Relaxed point defects in LaGaO3 (Pnma)

Each is one defect in a periodic cell, named by the atoms that it adds and removes. Nearby atoms may have rearranged, and its site needn't be the most stable one. Unless it was free, the lattice is the bulk crystal's, which may come from another functional.

One O vacancy (Ga16La16O47, charge +2), loosely relaxed in r2SCAN:
79
Lattice="-11.0029 0 0 -5.5014 7.7815 5.5228 -5.5014 7.7815 -5.5228" pbc="T T T"
O -14.993 8.052 -4.285
O -9.496 8.068 -4.261
O -6.785 8.01 -4.059
O -12.246 8.078 -3.992
O -13.688 5.837 -3.163
O -8.204 5.839 -3.084
Ga -2.766 3.9 -2.759
Ga -13.769 7.788 -2.757
La -16.47 9.664 -2.84
La -10.832 9.704 -2.806
La -5.606 5.817 -2.725
La -11.125 5.854 -2.703
Ga -8.249 7.79 -2.744
O -8.26 9.741 -2.365
O -13.919 9.794 -2.321
O -9.763 4.164 -1.517
O -4.258 4.175 -1.512
O -15.266 7.47 -1.517
O -9.757 7.519 -1.512
O -9.728 11.968 -1.497
O -17.792 12.009 -1.351
O -12.509 4.179 -1.265
O -7.023 4.157 -1.234
O -12.527 7.521 -1.241
O -6.998 7.526 -1.25
O -12.639 11.967 -1.227
O -11.026 1.938 -0.369
O -5.538 1.943 -0.383
O -11.046 9.739 -0.386
O -16.494 9.791 -0.425
La -8.36 5.847 -0.051
La -8.142 1.929 0.003
La -2.661 1.971 -0.002
Ga -11.013 3.891 0.001
Ga -5.495 3.887 -0.011
La -13.873 5.82 -0.041
Ga -16.494 7.786 -0.011
Ga -11.007 7.794 -0.014
Ga -11.015 11.666 0.005
La -19.382 13.616 -0.039
La -13.624 9.696 0.063
La -8.178 9.694 0.051
Ga -16.598 11.659 0.134
La -13.764 13.719 0.072
O -10.956 5.84 0.342
O -16.35 13.579 0.327
O -5.475 5.827 0.386
O -10.992 13.607 0.363
O -14.96 11.426 1.129
O -9.5 8.044 1.246
O -9.498 11.391 1.246
O -3.999 3.6 1.256
O -15.013 8.049 1.255
O -9.555 3.601 1.366
O -12.279 3.589 1.46
O -6.71 3.566 1.495
O -12.221 8.029 1.547
O -6.764 8.037 1.493
O -17.775 11.357 1.539
O -12.243 11.386 1.53
O -13.706 5.834 2.382
O -8.359 5.768 2.447
Ga -8.126 3.848 2.658
Ga -13.722 3.895 2.742
La -11.128 5.95 2.718
La -10.876 9.751 2.746
La -5.582 5.846 2.783
Ga -13.764 7.779 2.764
Ga -8.266 7.771 2.77
La -16.42 9.683 2.768
Ga -13.758 11.666 2.758
O -13.837 9.724 3.117
O -8.302 9.725 3.126
O -15.254 7.479 4.014
O -9.761 7.525 4.012
O -6.977 7.51 4.225
O -12.528 7.506 4.301
Ga -16.492 7.777 5.511
Ga -10.998 7.781 5.52

One O vacancy (Ga16La16O47, charge +1, atomic moments summing to 0.5 μB), relaxed in r2SCAN:
79
Lattice="-11.0029 0 0 -5.5014 7.7815 5.5228 -5.5014 7.7815 -5.5228" pbc="T T T"
O -14.994 8.061 -4.288
O -9.49 8.076 -4.277
O -6.759 8.045 -4.039
O -12.241 8.075 -3.998
O -13.697 5.836 -3.168
O -8.196 5.837 -3.13
Ga -13.762 7.78 -2.764
Ga -8.249 7.785 -2.757
La -16.435 9.692 -2.825
La -10.86 9.716 -2.804
La -11.117 5.843 -2.727
La -5.607 5.818 -2.732
O -8.274 9.731 -2.37
O -13.868 9.749 -2.346
O -9.757 4.184 -1.517
O -4.253 4.173 -1.516
O -15.265 7.466 -1.523
O -9.762 7.498 -1.522
O -9.739 11.966 -1.506
O -12.501 4.187 -1.275
O -7.003 7.503 -1.252
O -17.905 11.989 -1.322
O -7.014 4.175 -1.242
O -12.52 7.5 -1.243
O -12.573 11.961 -1.233
O -11.037 1.939 -0.399
O -5.555 1.947 -0.388
O -16.518 9.746 -0.413
O -11.049 9.73 -0.394
La -8.142 1.939 0.023
La -2.648 1.958 0.007
Ga -11.009 3.889 -0.011
Ga -5.502 3.888 -0.004
La -13.866 5.824 -0.042
La -8.365 5.843 -0.044
Ga -16.493 7.774 -0.009
Ga -11 7.786 -0.009
La -13.622 9.705 0.047
La -8.141 9.713 0.035
Ga -16.52 11.67 0.032
Ga -11.003 11.665 0.001
La -19.374 13.61 -0.046
La -13.815 13.67 0.019
O -16.392 13.609 0.35
O -10.954 5.835 0.375
O -5.458 5.826 0.39
O -10.98 13.609 0.374
O -14.991 8.061 1.24
O -9.483 8.065 1.233
O -14.968 11.392 1.199
O -9.491 11.382 1.242
O -9.536 3.591 1.301
O -4.006 3.589 1.255
O -12.271 3.583 1.466
O -6.746 3.591 1.515
O -12.217 8.048 1.539
O -6.741 8.048 1.504
O -17.747 11.381 1.493
O -12.236 11.38 1.524
O -13.695 5.833 2.363
O -8.294 5.811 2.408
Ga -13.738 3.892 2.74
Ga -8.215 3.872 2.725
La -16.397 9.712 2.729
La -10.872 9.737 2.734
Ga -19.253 11.678 2.75
La -5.61 5.832 2.788
La -11.12 5.889 2.76
Ga -13.756 7.777 2.76
Ga -8.255 7.781 2.759
Ga -13.75 11.666 2.762
O -13.818 9.722 3.141
O -8.28 9.73 3.126
O -15.261 7.469 4
O -9.765 7.521 3.999
O -12.52 7.488 4.288
O -7.001 7.492 4.251
Ga -16.494 7.777 5.506
Ga -11.001 7.788 5.517

One O vacancy (Ga16La16O47, charge -2), loosely relaxed in r2SCAN:
79
Lattice="-11.0029 0 0 -5.5014 7.7815 5.5228 -5.5014 7.7815 -5.5228" pbc="T T T"
O -15.004 8.066 -4.282
O -9.47 8.079 -4.28
O -12.252 8.148 -3.984
O -6.717 8.094 -3.984
O -13.705 5.838 -3.161
O -8.169 5.848 -3.14
Ga -8.251 7.792 -2.752
La -16.321 9.723 -2.801
La -10.935 9.769 -2.758
Ga -8.226 3.878 -2.735
La -5.621 5.832 -2.73
La -11.153 5.856 -2.738
Ga -13.756 7.761 -2.747
O -8.32 9.718 -2.376
O -13.823 9.64 -2.33
O -9.836 4.203 -1.63
O -9.846 11.941 -1.56
O -4.28 4.187 -1.533
O -15.266 7.413 -1.51
O -9.768 7.485 -1.514
O -12.553 4.193 -1.219
O -7.029 4.175 -1.215
O -12.509 7.451 -1.214
O -7.019 7.471 -1.237
O -18.153 11.934 -1.246
O -12.562 11.959 -1.128
O -11.127 1.919 -0.453
O -5.51 1.945 -0.403
O -16.521 9.654 -0.408
O -11.09 9.72 -0.364
Ga -16.349 11.724 -0.181
Ga -11.012 3.876 -0.055
La -8.402 5.809 -0.055
Ga -5.501 0.03 0.016
La -8.092 1.926 0.043
La -2.614 1.931 0.047
Ga -5.508 3.892 0.023
La -13.888 5.833 -0.021
Ga -10.984 7.77 0.02
Ga -5.497 7.757 0.01
La -13.609 9.725 0.026
La -8.048 9.758 0.025
Ga -11.009 11.678 0.022
La -19.362 13.599 -0.028
La -13.936 13.584 0.005
O -10.939 5.829 0.422
O -5.453 5.835 0.414
O -10.916 13.624 0.408
O -16.581 13.742 0.48
O -9.421 3.565 0.93
O -3.953 3.604 1.213
O -14.949 8.057 1.232
O -9.474 8.133 1.231
O -9.452 11.38 1.213
O -14.886 11.356 1.29
O -12.191 3.591 1.544
O -12.214 8.046 1.543
O -6.699 8.16 1.536
O -17.706 11.393 1.504
O -6.724 3.608 1.557
O -12.16 11.397 1.602
O -8.094 5.961 2.258
O -13.681 5.825 2.374
Ga -2.782 3.876 2.749
La -10.862 9.713 2.714
La -16.328 9.78 2.672
Ga -19.237 11.667 2.75
Ga -8.529 3.986 2.811
La -11.15 5.775 2.849
La -5.701 5.811 2.817
Ga -13.751 7.767 2.769
Ga -8.237 7.811 2.752
O -13.75 9.7 3.167
O -8.318 9.729 3.177
O -9.777 7.44 3.991
O -15.274 7.466 3.996
O -7.054 7.446 4.32
O -12.526 7.492 4.293
Ga -5.509 7.779 5.506

One O vacancy (Ga16La16O47, charge -1, atomic moments summing to 0.9 μB), loosely relaxed in r2SCAN:
79
Lattice="-11.0029 0 0 -5.5014 7.7815 5.5228 -5.5014 7.7815 -5.5228" pbc="T T T"
O -15.003 8.069 -4.286
O -9.486 8.095 -4.274
O -12.249 8.104 -3.992
O -6.741 8.081 -4.007
O -13.701 5.832 -3.171
O -8.191 5.845 -3.143
Ga -13.76 7.758 -2.757
Ga -8.256 7.791 -2.751
La -16.378 9.707 -2.815
La -10.922 9.753 -2.784
Ga -8.233 3.881 -2.735
La -11.123 5.841 -2.74
La -5.625 5.832 -2.732
Ga -13.943 11.708 -2.68
O -13.82 9.666 -2.357
O -8.299 9.726 -2.364
O -9.786 4.202 -1.554
O -4.265 4.178 -1.519
O -15.266 7.428 -1.514
O -9.773 7.487 -1.52
O -9.782 11.96 -1.524
O -12.519 4.191 -1.261
O -18.037 11.957 -1.295
O -7.021 4.189 -1.223
O -12.517 7.468 -1.23
O -7.019 7.475 -1.239
O -12.54 11.963 -1.185
O -11.083 1.924 -0.439
O -5.555 1.956 -0.386
O -16.532 9.676 -0.405
O -11.082 9.729 -0.389
Ga -16.366 11.706 -0.131
Ga -5.508 0.028 0.007
La -2.63 1.936 0.028
Ga -11.015 3.881 -0.038
Ga -5.518 3.894 0.02
La -13.869 5.828 -0.031
La -8.393 5.828 -0.036
Ga -10.997 7.782 0.003
Ga -5.495 7.758 0.002
La -13.625 9.725 0.031
La -8.072 9.747 0.03
Ga -11.002 11.672 0.016
La -19.361 13.599 -0.047
La -13.886 13.627 0.01
La -8.122 1.942 0.058
O -10.956 5.836 0.406
O -5.454 5.83 0.411
O -10.948 13.616 0.402
O -16.482 13.699 0.431
O -9.488 3.566 1.097
O -4 3.589 1.245
O -14.964 8.072 1.233
O -9.476 8.113 1.224
O -9.471 11.372 1.233
O -14.935 11.354 1.303
O -12.251 3.574 1.487
O -12.221 8.073 1.536
O -6.715 8.096 1.527
O -17.717 11.397 1.476
O -6.763 3.618 1.553
O -12.201 11.382 1.564
O -8.203 5.904 2.335
O -13.682 5.831 2.355
Ga -2.763 3.886 2.74
La -10.871 9.719 2.729
La -16.364 9.757 2.687
Ga -19.237 11.673 2.743
La -11.127 5.834 2.803
La -5.684 5.808 2.814
Ga -13.755 7.774 2.767
Ga -8.248 7.805 2.755
O -8.284 9.736 3.147
O -13.783 9.71 3.181
O -15.275 7.45 3.992
O -9.776 7.511 3.996
O -12.521 7.476 4.287
O -7.037 7.464 4.294
Ga -5.501 7.775 5.505

One O vacancy (Ga16La16O47, charge +2), relaxed in HSE06:
79
Lattice="-11.0029 0 0 -5.5014 7.7815 5.5228 -5.5014 7.7815 -5.5228" pbc="T T T"
O -14.975 8.063 -4.302
O -9.473 8.078 -4.283
O -6.762 8.022 -4.036
O -12.226 8.088 -3.974
O -13.676 5.839 -3.182
O -8.184 5.839 -3.094
Ga -2.766 3.902 -2.757
Ga -13.767 7.788 -2.76
La -16.449 9.664 -2.845
La -10.799 9.703 -2.815
La -5.631 5.814 -2.714
La -11.151 5.855 -2.698
Ga -8.248 7.791 -2.741
O -8.267 9.743 -2.35
O -13.944 9.796 -2.307
O -9.784 4.181 -1.536
O -4.279 4.186 -1.533
O -15.288 7.467 -1.54
O -9.776 7.507 -1.53
O -9.743 11.985 -1.515
O -17.8 12.032 -1.335
O -12.533 4.195 -1.244
O -7.044 4.17 -1.21
O -12.546 7.51 -1.226
O -7.017 7.514 -1.227
O -12.652 11.973 -1.218
O -11.045 1.938 -0.381
O -5.556 1.941 -0.401
O -11.057 9.739 -0.405
O -16.52 9.789 -0.433
La -8.39 5.846 -0.052
La -19.405 13.62 -0.051
La -8.119 1.925 0.005
La -2.635 1.972 0.005
Ga -11.016 3.891 -0.002
Ga -5.492 3.885 -0.012
La -13.901 5.829 -0.046
Ga -16.495 7.784 -0.007
Ga -11.009 7.795 -0.017
Ga -11.01 11.664 0.004
La -13.609 9.705 0.061
La -8.15 9.683 0.057
Ga -16.603 11.659 0.149
La -13.784 13.717 0.075
O -16.331 13.58 0.342
O -10.945 5.84 0.356
O -5.458 5.825 0.404
O -10.979 13.604 0.379
O -14.945 11.422 1.114
O -3.975 3.59 1.235
O -9.484 8.049 1.228
O -14.996 8.064 1.237
O -9.473 11.376 1.224
O -9.535 3.582 1.342
O -6.682 3.549 1.513
O -12.254 3.576 1.482
O -6.746 8.045 1.516
O -12.228 11.38 1.545
O -12.201 8.035 1.567
O -17.756 11.341 1.567
O -13.686 5.839 2.367
O -8.345 5.761 2.428
Ga -8.114 3.837 2.649
Ga -13.719 3.9 2.741
La -11.156 5.956 2.719
La -10.851 9.745 2.737
La -5.61 5.847 2.791
Ga -13.767 7.784 2.762
Ga -8.268 7.768 2.771
La -16.397 9.682 2.767
Ga -13.758 11.667 2.763
O -13.856 9.726 3.131
O -8.316 9.725 3.142
O -15.277 7.469 3.991
O -9.784 7.503 3.991
O -7 7.494 4.246
O -12.545 7.499 4.315
Ga -16.494 7.776 5.511
Ga -10.997 7.782 5.519

One O vacancy (Ga16La16O47, charge +1, atomic moments summing to 0.5 μB), relaxed in HSE06:
79
Lattice="-11.0029 0 0 -5.5014 7.7815 5.5228 -5.5014 7.7815 -5.5228" pbc="T T T"
O -14.973 8.072 -4.308
O -9.468 8.084 -4.299
O -12.221 8.084 -3.981
O -6.737 8.059 -4.016
O -13.682 5.835 -3.183
O -8.182 5.838 -3.14
Ga -8.248 3.885 -2.758
Ga -13.76 7.778 -2.765
Ga -8.249 7.785 -2.756
La -16.406 9.693 -2.827
La -10.828 9.713 -2.811
La -11.145 5.847 -2.723
La -5.636 5.82 -2.723
O -8.289 9.731 -2.356
O -13.882 9.748 -2.339
O -9.779 4.199 -1.537
O -4.274 4.183 -1.537
O -15.286 7.462 -1.545
O -9.782 7.487 -1.541
O -9.762 11.981 -1.526
O -12.524 4.199 -1.252
O -17.927 12.005 -1.296
O -7.035 4.187 -1.218
O -12.54 7.49 -1.225
O -7.025 7.493 -1.229
O -12.587 11.97 -1.223
O -11.053 1.941 -0.408
O -5.568 1.945 -0.403
O -16.541 9.749 -0.425
O -11.062 9.731 -0.41
La -19.403 13.613 -0.054
La -8.115 1.936 0.024
La -2.618 1.958 0.014
Ga -11.009 3.891 -0.009
Ga -5.499 3.888 -0.007
La -13.896 5.829 -0.047
La -8.395 5.844 -0.049
Ga -16.494 7.775 -0.008
Ga -11.002 7.786 -0.01
La -13.605 9.715 0.044
La -8.117 9.709 0.039
Ga -16.531 11.668 0.05
Ga -11.002 11.665 0.001
La -13.839 13.665 0.016
O -10.941 5.837 0.39
O -5.445 5.827 0.405
O -16.379 13.606 0.366
O -10.962 13.609 0.388
O -3.981 3.579 1.232
O -14.973 8.076 1.222
O -9.466 8.072 1.213
O -14.954 11.385 1.185
O -9.467 11.369 1.22
O -9.508 3.577 1.276
O -12.245 3.574 1.493
O -6.714 3.573 1.531
O -6.722 8.061 1.524
O -17.729 11.365 1.523
O -12.219 11.37 1.541
O -12.199 8.059 1.557
O -13.676 5.836 2.351
O -8.27 5.803 2.388
Ga -13.739 3.893 2.741
Ga -8.195 3.862 2.711
La -16.371 9.711 2.729
La -10.847 9.734 2.727
La -5.636 5.837 2.793
La -11.15 5.889 2.764
Ga -13.758 7.78 2.758
Ga -8.257 7.777 2.759
Ga -19.255 11.677 2.753
O -8.3 9.727 3.143
O -13.836 9.723 3.155
O -15.283 7.462 3.979
O -9.788 7.497 3.977
O -12.539 7.478 4.304
O -7.022 7.482 4.271
Ga -16.497 7.778 5.507
Ga -10.999 7.785 5.515

One O vacancy (Ga16La16O47), relaxed in HSE06:
79
Lattice="-11.0029 0 0 -5.5014 7.7815 5.5228 -5.5014 7.7815 -5.5228" pbc="T T T"
O -14.981 8.078 -4.303
O -9.47 8.094 -4.297
O -12.225 8.081 -3.982
O -6.737 8.068 -4.006
O -13.687 5.833 -3.185
O -8.19 5.836 -3.149
La -11.14 5.833 -2.752
Ga -13.76 7.766 -2.761
La -16.395 9.693 -2.821
La -10.877 9.735 -2.802
Ga -8.244 3.881 -2.742
La -5.648 5.818 -2.719
Ga -8.261 7.786 -2.748
Ga -13.871 11.683 -2.663
O -13.846 9.704 -2.354
O -8.304 9.726 -2.351
O -9.785 4.211 -1.531
O -4.275 4.181 -1.529
O -15.289 7.443 -1.539
O -9.793 7.47 -1.541
O -9.769 11.979 -1.523
O -12.521 4.201 -1.256
O -17.977 11.988 -1.297
O -7.039 4.201 -1.207
O -12.539 7.472 -1.22
O -7.035 7.472 -1.222
O -12.545 11.976 -1.2
O -11.067 1.938 -0.425
O -5.582 1.953 -0.39
O -16.55 9.704 -0.422
O -11.081 9.73 -0.409
Ga -16.386 11.68 -0.117
La -19.39 13.599 -0.056
Ga -5.502 0.011 -0.001
La -2.615 1.947 0.025
Ga -11.012 3.887 -0.011
Ga -5.518 3.892 0.018
La -13.894 5.828 -0.046
La -8.406 5.836 -0.024
Ga -11.001 7.787 -0.007
Ga -5.494 7.764 0.001
La -13.606 9.726 0.035
La -8.072 9.741 0.038
Ga -10.996 11.668 0.013
La -13.854 13.659 0.01
La -8.116 1.962 0.072
O -10.947 5.837 0.414
O -5.44 5.829 0.418
O -16.39 13.632 0.37
O -10.948 13.614 0.407
O -3.995 3.576 1.242
O -14.961 8.09 1.218
O -9.46 8.097 1.207
O -14.943 11.36 1.24
O -9.462 11.365 1.222
O -9.518 3.579 1.25
O -12.257 3.564 1.489
O -6.715 8.071 1.536
O -17.701 11.389 1.478
O -6.762 3.606 1.566
O -12.203 8.081 1.557
O -12.205 11.372 1.562
O -13.67 5.837 2.341
O -8.257 5.843 2.389
Ga -13.752 3.89 2.744
La -16.364 9.745 2.695
La -10.847 9.734 2.732
Ga -19.237 11.676 2.74
La -5.682 5.813 2.806
La -11.161 5.878 2.785
Ga -13.764 7.785 2.766
Ga -8.257 7.791 2.757
O -8.286 9.734 3.146
O -13.827 9.721 3.193
O -15.29 7.442 3.976
O -9.794 7.522 3.975
O -12.536 7.465 4.3
O -7.039 7.477 4.292
Ga -16.495 7.779 5.504

One O vacancy (Ga16La16O47, charge -1, atomic moments summing to 0.8 μB), relaxed in HSE06:
79
Lattice="-11.0029 0 0 -5.5014 7.7815 5.5228 -5.5014 7.7815 -5.5228" pbc="T T T"
O -14.987 8.076 -4.305
O -9.459 8.105 -4.296
O -12.231 8.122 -3.972
O -6.719 8.088 -3.987
O -13.688 5.835 -3.181
O -8.174 5.846 -3.153
Ga -13.76 7.764 -2.756
La -16.349 9.707 -2.82
La -10.889 9.752 -2.787
Ga -8.235 3.876 -2.734
La -11.156 5.845 -2.736
La -5.65 5.828 -2.723
Ga -8.257 7.793 -2.748
Ga -13.942 11.713 -2.687
O -8.318 9.725 -2.352
O -13.841 9.663 -2.343
O -9.816 4.213 -1.585
O -4.285 4.188 -1.54
O -15.289 7.419 -1.535
O -9.794 7.476 -1.538
O -9.813 11.972 -1.548
O -18.065 11.977 -1.275
O -12.543 4.201 -1.234
O -7.041 4.195 -1.204
O -12.535 7.456 -1.208
O -7.04 7.461 -1.22
O -12.563 11.981 -1.159
O -11.108 1.922 -0.456
O -5.559 1.948 -0.4
O -16.549 9.671 -0.426
O -11.099 9.73 -0.403
Ga -16.369 11.701 -0.131
La -19.392 13.6 -0.052
Ga -5.505 0.018 0.01
La -2.599 1.939 0.037
Ga -11.009 3.878 -0.037
Ga -5.513 3.892 0.021
La -13.899 5.832 -0.036
La -8.422 5.823 -0.04
Ga -10.997 7.784 0.005
Ga -5.496 7.76 0.003
La -13.603 9.733 0.03
La -8.047 9.748 0.032
Ga -11.005 11.675 0.015
La -13.91 13.631 0.014
La -8.094 1.938 0.061
O -10.938 5.838 0.424
O -5.438 5.831 0.424
O -10.93 13.618 0.417
O -16.467 13.701 0.454
O -9.464 3.555 1.06
O -3.967 3.583 1.222
O -14.944 8.08 1.214
O -9.46 8.127 1.204
O -9.451 11.366 1.209
O -14.91 11.345 1.286
O -12.216 3.569 1.519
O -6.695 8.116 1.546
O -17.699 11.385 1.493
O -6.736 3.607 1.573
O -12.199 8.077 1.558
O -12.175 11.377 1.587
O -13.659 5.833 2.341
O -8.181 5.91 2.316
Ga -2.761 3.887 2.745
La -10.844 9.719 2.722
La -16.334 9.759 2.681
Ga -19.238 11.67 2.743
La -11.162 5.833 2.809
La -5.714 5.812 2.816
Ga -13.756 7.774 2.766
Ga -8.25 7.8 2.75
O -13.797 9.705 3.197
O -8.308 9.73 3.165
O -15.294 7.442 3.971
O -9.799 7.477 3.974
O -12.541 7.461 4.303
O -7.059 7.455 4.315
Ga -5.501 7.775 5.501

One O vacancy (Ga16La16O47, charge -2), relaxed in HSE06:
79
Lattice="-11.0029 0 0 -5.5014 7.7815 5.5228 -5.5014 7.7815 -5.5228" pbc="T T T"
Ga -11.001 7.806 -5.503
O -14.985 8.079 -4.305
O -9.448 8.095 -4.298
O -6.699 8.103 -3.968
O -12.233 8.159 -3.957
O -13.693 5.838 -3.166
O -8.159 5.852 -3.151
Ga -8.253 7.795 -2.75
La -16.296 9.718 -2.809
La -10.901 9.765 -2.758
Ga -8.22 3.877 -2.735
La -5.653 5.835 -2.728
La -11.176 5.857 -2.724
Ga -13.76 7.762 -2.745
O -8.34 9.718 -2.362
O -13.84 9.627 -2.316
O -9.856 4.206 -1.657
O -9.877 11.944 -1.585
O -4.298 4.196 -1.549
O -15.288 7.4 -1.527
O -9.792 7.478 -1.533
O -12.571 4.196 -1.198
O -7.044 4.183 -1.199
O -12.527 7.441 -1.194
O -7.042 7.462 -1.217
O -18.189 11.948 -1.229
O -12.582 11.971 -1.096
O -11.143 1.916 -0.473
O -5.516 1.939 -0.411
O -16.54 9.645 -0.423
O -11.107 9.72 -0.378
Ga -16.352 11.721 -0.172
Ga -11.006 3.873 -0.055
La -8.431 5.808 -0.069
La -2.585 1.928 0.05
Ga -5.505 3.891 0.023
La -13.912 5.837 -0.023
Ga -10.987 7.768 0.024
Ga -5.5 7.759 0.01
La -13.585 9.731 0.025
La -8.024 9.76 0.03
Ga -11.012 11.682 0.022
La -19.395 13.605 -0.031
La -13.972 13.591 0.004
La -8.052 1.916 0.05
O -10.918 5.829 0.432
O -5.433 5.836 0.425
O -10.9 13.625 0.421
O -16.56 13.756 0.514
O -9.399 3.547 0.879
O -3.929 3.599 1.196
O -14.929 8.07 1.214
O -9.455 8.153 1.207
O -9.432 11.374 1.195
O -14.856 11.339 1.285
O -17.692 11.382 1.529
O -12.167 3.579 1.565
O -6.694 3.594 1.567
O -12.194 8.054 1.565
O -6.678 8.179 1.554
O -12.131 11.39 1.626
O -8.063 5.976 2.224
O -13.675 5.827 2.356
Ga -8.237 7.806 2.747
La -10.837 9.706 2.712
La -16.298 9.778 2.669
Ga -2.783 3.877 2.752
Ga -8.534 4.005 2.79
La -5.723 5.813 2.823
Ga -13.751 7.769 2.77
Ga -19.239 11.662 2.753
La -11.188 5.775 2.853
O -13.765 9.7 3.186
O -8.337 9.724 3.188
O -9.796 7.421 3.973
O -15.296 7.458 3.973
O -7.071 7.434 4.337
O -12.551 7.478 4.316
Ga -5.508 7.779 5.503
